Relaxed surfaces of AlNb3O6 (P6322)

Miller indices refer to the conventional cell with roughly a = 5.0 Å, c = 9.8 Å. A slab's termination, or an adsorbate's site, needn't be the most stable one. Unless it was free, the lattice is the bulk crystal's, which may come from another functional.

A (0001) slab (8 Al, 24 Nb and 48 O atoms), relaxed in r2SCAN:
80
Lattice="5.0194 0 0 0 8.6939 0 0 0 34.8806" pbc="T T F"
Al 4.999 5.791 7.573
O 0.797 7.125 8.545
O 0.757 4.438 8.554
O 3.462 5.811 8.579
O 0.819 1.466 8.681
O 3.367 2.93 8.707
O 3.349 8.658 8.698
Nb 1.661 0.028 9.848
Nb 4.16 1.423 9.875
Nb 1.702 2.888 9.855
Nb 1.682 5.769 9.923
Nb 4.206 7.265 9.946
Nb 4.158 4.36 9.954
O 0.76 1.568 11.199
O 3.48 2.88 11.235
O 0.791 4.209 11.228
O 0.983 7.258 11.22
O 3.251 8.592 11.226
O 3.284 5.922 11.264
Al 0.014 2.873 12.403
Al 2.495 7.266 12.414
O 4.245 1.563 13.609
O 1.541 2.88 13.606
O 4.263 4.229 13.6
O 1.727 5.924 13.604
O 4.046 7.242 13.606
O 1.745 8.588 13.611
Nb 3.363 0.001 14.933
Nb 0.829 1.434 14.934
Nb 3.34 2.911 14.926
Nb 0.852 4.346 14.923
Nb 3.337 5.782 14.922
Nb 0.826 7.259 14.931
O 4.257 4.459 16.247
O 1.537 5.804 16.25
O 1.749 0.112 16.258
O 4.049 1.46 16.255
O 1.734 2.778 16.253
O 4.239 7.121 16.253
Al 2.512 1.449 17.443
Al 5.017 5.796 17.438
O 3.272 0.112 18.633
O 0.973 1.457 18.631
O 3.29 2.774 18.628
O 0.76 4.459 18.623
O 3.48 5.807 18.625
O 0.775 7.125 18.628
Nb 1.683 2.912 19.95
Nb 4.167 4.347 19.948
Nb 1.681 5.781 19.947
Nb 4.192 1.435 19.958
Nb 4.189 7.258 19.955
Nb 1.658 8.693 19.957
O 0.783 1.577 21.277
O 3.483 2.895 21.274
O 0.765 4.241 21.269
O 3.284 5.91 21.272
O 0.969 7.227 21.275
O 3.266 8.576 21.281
Al 0.014 2.919 22.467
Al 2.495 7.22 22.477
O 4.245 1.575 23.617
O 4.049 7.227 23.646
O 1.526 2.911 23.661
O 4.278 4.245 23.654
O 1.75 5.915 23.681
O 1.719 8.556 23.652
Nb 3.371 0.013 24.927
Nb 3.323 2.918 24.935
Nb 0.828 1.422 24.958
Nb 0.849 4.375 25.033
Nb 3.369 5.77 25.005
Nb 0.807 7.235 25.026
O 4.18 4.312 26.182
O 1.691 5.813 26.199
O 4.162 7.277 26.174
O 1.753 0.091 26.327
O 4.067 1.464 26.301
O 1.712 2.778 26.335
Al 2.53 1.444 27.307

A (0001) slab (4 Al, 12 Nb and 24 O atoms), relaxed in r2SCAN with the first 20 atoms held:
40
Lattice="5.0194 0 0 -2.5097 4.3469 0 0 0 33.6929" pbc="T T F"
Al 0 2.898 12.415
O -0.777 1.57 13.603
O 1.538 2.889 13.603
O -0.761 4.235 13.603
Nb 3.362 0 14.928
Nb 0.829 1.435 14.928
Nb -1.681 2.912 14.928
O 1.749 0.112 16.253
O 4.048 1.458 16.253
O 1.732 2.777 16.253
Al 2.51 1.449 17.44
O 3.271 0.112 18.628
O 0.971 1.458 18.628
O 3.287 2.777 18.628
Nb 1.657 0 19.953
Nb -0.829 1.435 19.953
Nb 1.681 2.912 19.953
O 0.777 1.57 21.278
O -1.538 2.889 21.278
O 0.761 4.235 21.278
Al 2.51 1.449 7.376
O 3.284 0.088 8.564
O 0.944 1.459 8.564
O 3.301 2.8 8.564
Nb 1.656 0.001 9.896
Nb 4.19 1.434 9.896
Nb 1.682 2.912 9.896
O 0.775 1.571 11.222
O -1.537 2.891 11.222
O 0.762 4.233 11.222
Al 0 2.898 22.475
O -0.754 1.59 23.661
O 1.51 2.899 23.661
O -0.755 4.205 23.661
Nb 3.394 0.083 24.984
Nb 0.884 1.366 24.984
Nb 3.251 2.898 24.984
O -0.8 1.512 26.138
O 1.601 2.898 26.138
O -0.8 4.284 26.138

A (11-22) slab (10 Al, 30 Nb and 60 O atoms), relaxed in r2SCAN:
100
Lattice="8.6939 0 0 0 11.234 0 0 0 25.8286" pbc="T T F"
O 5.781 3.252 7.538
O 5.835 6.267 7.516
O 0.027 6.391 7.544
O 2.972 6.512 7.536
Nb 1.419 1.704 8.146
O 5.845 0.465 8.206
Nb 4.282 1.907 8.208
Nb 7.238 1.956 8.235
O 8.448 0.203 8.292
O 2.935 0.389 8.292
Al 5.767 4.78 8.411
O 6.089 8.74 8.445
Nb 1.494 7.148 8.645
O 8.675 8.659 8.632
Nb 7.338 7.129 8.684
Nb 4.364 7.292 8.667
Al 7.423 9.9 8.726
O 2.898 8.674 8.862
O 2.754 2.659 9.434
O 0.111 2.649 9.456
O 4.434 5.27 9.534
O 7.131 5.181 9.576
O 1.474 5.105 9.755
Nb 5.739 0.706 10.322
Nb 8.668 0.743 10.382
Nb 2.913 0.76 10.374
O 7.23 10.468 10.441
O 1.534 10.436 10.566
O 4.225 10.399 10.576
Al 1.447 3.415 10.668
O 1.553 7.565 10.741
Al 2.869 8.977 10.667
O 4.273 7.599 10.756
Nb 0.008 6.023 10.95
Nb 2.919 6.021 10.961
Nb 5.779 6.03 10.983
O 7.243 7.513 10.953
O 1.434 1.643 11.543
O 4.45 1.509 11.737
O 7.087 1.519 11.707
O 0.108 4.104 11.823
O 2.781 4.11 11.841
O 5.788 3.996 12.007
O 2.87 9.339 12.593
Nb 1.43 10.85 12.599
Nb 4.339 10.827 12.626
Nb 7.246 10.866 12.622
O 5.922 9.269 12.8
O 8.578 9.271 12.82
Al 5.774 2.258 12.914
Al 7.255 7.875 12.914
O 5.922 6.481 13.028
O 8.578 6.479 13.009
Nb 1.43 4.9 13.23
Nb 4.339 4.923 13.202
Nb 7.246 4.884 13.206
O 2.87 6.411 13.235
O 5.788 0.521 13.821
O 0.108 0.412 14.005
O 2.781 0.406 13.988
O 4.45 3.007 14.092
O 7.087 2.997 14.121
O 1.434 2.873 14.286
Nb 5.779 9.72 14.845
O 7.243 8.237 14.875
Nb 0.008 9.727 14.879
Nb 2.919 9.729 14.868
O 1.553 8.185 15.088
O 4.273 8.151 15.073
Al 1.447 1.102 15.161
Al 2.869 6.773 15.161
O 1.534 5.314 15.262
O 4.225 5.351 15.253
Nb 8.668 3.773 15.446
O 7.23 5.282 15.387
Nb 2.913 3.756 15.455
Nb 5.739 3.81 15.507
O 1.474 10.645 16.074
O 4.434 10.481 16.294
O 7.131 10.569 16.252
O 0.111 1.867 16.373
O 2.754 1.857 16.395
O 2.898 7.076 16.967
Al 7.423 5.85 17.103
Nb 7.338 8.621 17.145
O 8.675 7.091 17.196
Nb 4.364 8.458 17.162
Nb 1.494 8.602 17.184
O 6.089 7.01 17.383
Al 5.767 10.97 17.417
O 2.935 4.127 17.537
O 8.448 4.313 17.536
Nb 4.282 2.609 17.62
Nb 7.238 2.56 17.593
O 5.845 4.051 17.623
Nb 1.419 2.812 17.683
O 5.781 1.264 18.29
O 2.972 9.238 18.293
O 0.027 9.359 18.285
O 5.835 9.483 18.313
